Relaxed structures: R-3m Ge4As2Te7(0001) on R-3m RbHoSe2(0001)

2 cells of Ge4As2Te7(0001) on 2 of RbHoSe2(0001), with [1-210] along [11-20]; the film is strained by +0.8% and +0.8% in the plane and −0.5% along its normal. The learned potential PET-MAD placed the film on the substrate, for up to three pairs of terminations. DFT then relaxed up to 6 Å on each side of the interface, with the rest of the substrate held and the rest of the film rigid, and the same atoms of each slab alone.

The interface (4 As, 8 Ge, 6 Ho, 6 Rb, 12 Se and 14 Te atoms), relaxed in r2SCAN+rVV10:
50
Lattice="-2.0881 3.6167 0 -6.2643 -3.6167 0 0 0 60.48" pbc="T T F"
Rb -4.193 -0.014 6.895
Se -6.276 -1.213 9.017
Se -4.167 2.416 9.011
Ho -4.196 -2.423 10.586
Ho -2.076 1.21 10.577
Se -4.176 0 12.16
Se 0 0 12.16
Rb -6.264 -1.206 14.558
Rb -2.088 -1.206 14.558
Se -4.176 -2.411 16.955
Se -2.088 1.206 16.955
Ho -4.176 0 18.507
Ho 0 0 18.507
Se -6.264 -1.206 20.059
Se -2.088 -1.206 20.059
Rb -4.176 -2.411 22.456
Rb -2.088 1.206 22.456
Se -8.344 0.001 24.83
Se -4.179 -0.005 24.838
Ho -6.278 -1.219 26.406
Ho -4.158 2.417 26.396
Se -6.269 1.196 27.915
Se -2.079 1.207 27.923
Rb -4.172 -0.012 30.103
Te -6.216 1.215 33.083
Te -2.029 1.239 33.067
As -4.279 0.111 34.596
As -0.157 0.082 34.629
Te -6.213 -1.184 36.411
Te -4.127 2.432 36.405
Ge -4.289 -2.343 38.126
Ge -2.201 1.273 38.126
Te -6.201 -3.575 39.903
Te -4.113 0.041 39.903
Ge -6.375 -1.132 41.619
Ge -2.199 -1.132 41.619
Te -6.203 1.235 43.357
Te -2.027 1.235 43.357
Ge -4.287 0.071 45.126
Ge -0.111 0.071 45.126
Te -6.203 -1.185 46.818
Te -4.115 2.432 46.818
Ge -4.289 -2.334 48.625
Ge -2.201 1.283 48.625
Te -6.228 -3.582 50.267
Te -4.14 0.034 50.267
As -6.424 -1.084 52.119
As -2.248 -1.084 52.119
Te -4.145 -2.372 53.638
Te -2.057 1.245 53.638

The strained slab of R-3m Ge4As2Te7(0001) alone (4 As, 8 Ge and 14 Te atoms), relaxed in r2SCAN+rVV10:
26
Lattice="-2.0881 3.6167 0 -6.2643 -3.6167 0 0 0 33.6" pbc="T T F"
Te -6.211 1.222 6.505
Te -2.035 1.221 6.505
As -4.296 0.077 8.03
As -0.119 0.075 8.03
Te -6.207 -1.194 9.856
Te -4.119 2.423 9.856
Ge -4.281 -2.346 11.556
Ge -2.193 1.271 11.556
Te -8.281 0.039 13.332
Te -4.104 0.039 13.332
Ge -6.367 -1.135 15.049
Ge -2.19 -1.135 15.049
Te -6.194 1.233 16.787
Te -2.018 1.233 16.787
Ge -4.279 0.069 18.555
Ge -0.103 0.069 18.555
Te -6.194 -1.187 20.248
Te -4.106 2.43 20.248
Ge -4.281 -2.336 22.055
Ge -2.193 1.28 22.055
Te -6.219 -3.585 23.697
Te -4.131 0.032 23.697
As -6.415 -1.087 25.548
As -2.239 -1.087 25.548
Te -4.136 -2.374 27.068
Te -2.048 1.242 27.068
